Relaxed point defects in GeSi7Ni4 (P-43m)

Each is one defect in a periodic cell, named by the atoms that it adds and removes. Nearby atoms may have rearranged, and its site needn't be the most stable one. Unless it was free, the lattice is the bulk crystal's, which may come from another functional.

P in place of one Ni atom (Ge4Ni15PSi28), relaxed in r2SCAN:
48
Lattice="5.422 -5.422 -5.422 5.422 5.422 -5.422 5.422 5.422 5.422" pbc="T T T"
Ni 9.445 1.376 -6.792
Ge 5.429 0.003 -5.415
Si 8.128 0.009 -5.419
Si 5.427 2.699 -5.417
Si 8.125 2.698 -5.421
Si 10.847 2.706 -5.413
Ni 6.799 1.375 -4.045
Ni 9.474 4.023 -4.046
Si 5.425 0.009 -2.716
Si 8.126 0.012 -2.718
Si 5.423 2.698 -2.719
Si 8.125 2.697 -2.719
Si 10.845 2.703 -2.724
Si 5.357 5.357 -2.663
Si 10.853 5.425 -2.716
Si 13.542 5.423 -2.719
Si 5.348 -2.637 -2.637
Si 8.207 5.348 -2.637
Ni 6.8 -1.358 -1.358
Ni 4.052 1.376 -1.399
Ni 9.449 1.376 -1.395
Ni 6.797 4.023 -1.37
Ni 12.219 4.052 -1.399
Ni 9.486 6.8 -1.358
Si 2.759 -0.065 -0.065
Si 2.785 2.785 -0.074
Si 10.778 2.759 -0.065
Ge 5.424 0.007 0.007
Si 8.121 0.005 0.005
Si 5.431 2.706 0.003
Si 8.12 2.703 0.001
Ge 5.429 5.429 0.003
Si 8.128 5.425 0.009
Si 8.126 8.126 0.012
P 1.418 1.418 1.418
Ni 6.797 1.377 1.377
Ni 4.064 4.064 1.378
Ni 9.445 4.052 1.376
Ni 6.799 6.799 1.375
Ni 9.449 9.449 1.376
Si 5.434 2.704 2.704
Si 8.119 2.703 2.703
Si 5.427 5.427 2.699
Si 8.125 5.423 2.698
Si 8.125 8.125 2.697
Si 2.797 2.797 2.797
Ni 6.798 4.027 4.027
Ge 5.379 5.379 5.379

P in place of one Ge atom (Ge3Ni16PSi28), relaxed in r2SCAN:
48
Lattice="5.422 -5.422 -5.422 5.422 5.422 -5.422 5.422 5.422 5.422" pbc="T T T"
Si 8.139 0.007 -8.139
Ni 6.809 -1.376 -6.809
Ni 9.457 1.387 -6.798
Si 5.422 -2.7 -5.422
Ge 5.422 0 -5.422
Si 8.133 0 -5.422
Si 5.422 2.7 -5.422
Si 8.127 2.717 -5.415
Si 10.844 2.711 -5.422
Ni 4.075 4.075 -4.075
Ni 4.035 -1.376 -4.035
Ni 6.809 1.376 -4.035
Ni 9.468 4.035 -4.035
Si 2.695 -2.695 -2.695
Si 5.415 -2.717 -2.717
Si 2.705 0.007 -2.705
Si 5.422 0 -2.711
Si 8.139 -0.007 -2.705
Si 2.727 2.727 -2.727
Si 5.429 2.717 -2.717
Si 8.149 2.695 -2.695
Si 10.851 2.705 -2.705
Si 5.422 5.422 -2.7
Si 8.127 5.415 -2.717
Si 10.844 5.422 -2.711
Ni 6.798 -1.387 -1.387
Ni 4.046 1.387 -1.387
Ni 6.809 4.035 -1.376
Ni 9.457 6.798 -1.387
Ni 1.347 -1.347 -1.347
Ni 9.497 1.347 -1.347
P 0 0 0
Si 2.722 0 0
Ge 5.422 0 0
Si 8.122 0 0
Si 2.705 2.705 -0.007
Si 5.422 2.711 0
Si 8.139 2.705 0.007
Ge 5.422 5.422 0
Si 8.133 5.422 0
Si 8.139 8.139 -0.007
Ni 1.347 1.347 1.347
Ni 6.798 1.387 1.387
Ni 4.035 4.035 1.376
Ni 6.809 6.809 1.376
Si 2.695 2.695 2.695
Si 5.415 2.717 2.717
Si 5.422 5.422 2.7

P in place of one Si atom (Ge4Ni16PSi27), relaxed in r2SCAN:
48
Lattice="5.422 -5.422 -5.422 5.422 5.422 -5.422 5.422 5.422 5.422" pbc="T T T"
Si 8.133 0 -8.133
Ni 9.471 1.37 -6.807
Si 8.133 -2.675 -5.422
Ge 5.422 0 -5.422
Si 8.133 0 -5.422
Si 5.424 2.713 -5.414
Si 8.133 2.675 -5.422
Si 10.842 2.713 -5.43
Ni 12.217 1.385 -4.052
Ni 6.8 -4.041 -4.041
Ni 9.471 -1.37 -4.037
Ni 6.795 1.37 -4.037
Ni 9.466 4.041 -4.041
Ni 14.876 4.035 -4.035
Si 2.72 -2.707 -2.707
Si 5.425 -2.715 -2.715
Si 5.42 -0.008 -2.709
Si 8.133 0 -2.711
Si 10.846 0.008 -2.709
Si 5.419 2.707 -2.707
Si 8.124 2.715 -2.715
Si 10.841 2.715 -2.715
Si 13.546 2.707 -2.707
Si 5.424 5.414 -2.713
Si 8.133 5.422 -2.675
Si 10.842 5.43 -2.713
Ni 6.812 -1.387 -1.387
Ni 4.044 1.381 -1.381
Ni 9.454 1.387 -1.387
Ni 6.795 4.037 -1.37
Ni 12.217 4.052 -1.385
Ni 9.471 6.807 -1.37
P 2.711 0 0
Ge 5.455 0 0
Si 8.133 0 0
Ge 10.811 0 0
Si 5.42 2.709 0.008
Si 8.133 2.711 0
Si 10.846 2.709 -0.008
Ge 5.422 5.422 0
Si 8.133 5.422 0
Si 8.133 8.133 0
Ni 6.812 1.387 1.387
Ni 9.471 4.037 1.37
Si 2.72 2.707 2.707
Si 5.425 2.715 2.715
Si 8.133 5.422 2.675
Ni 6.8 4.041 4.041
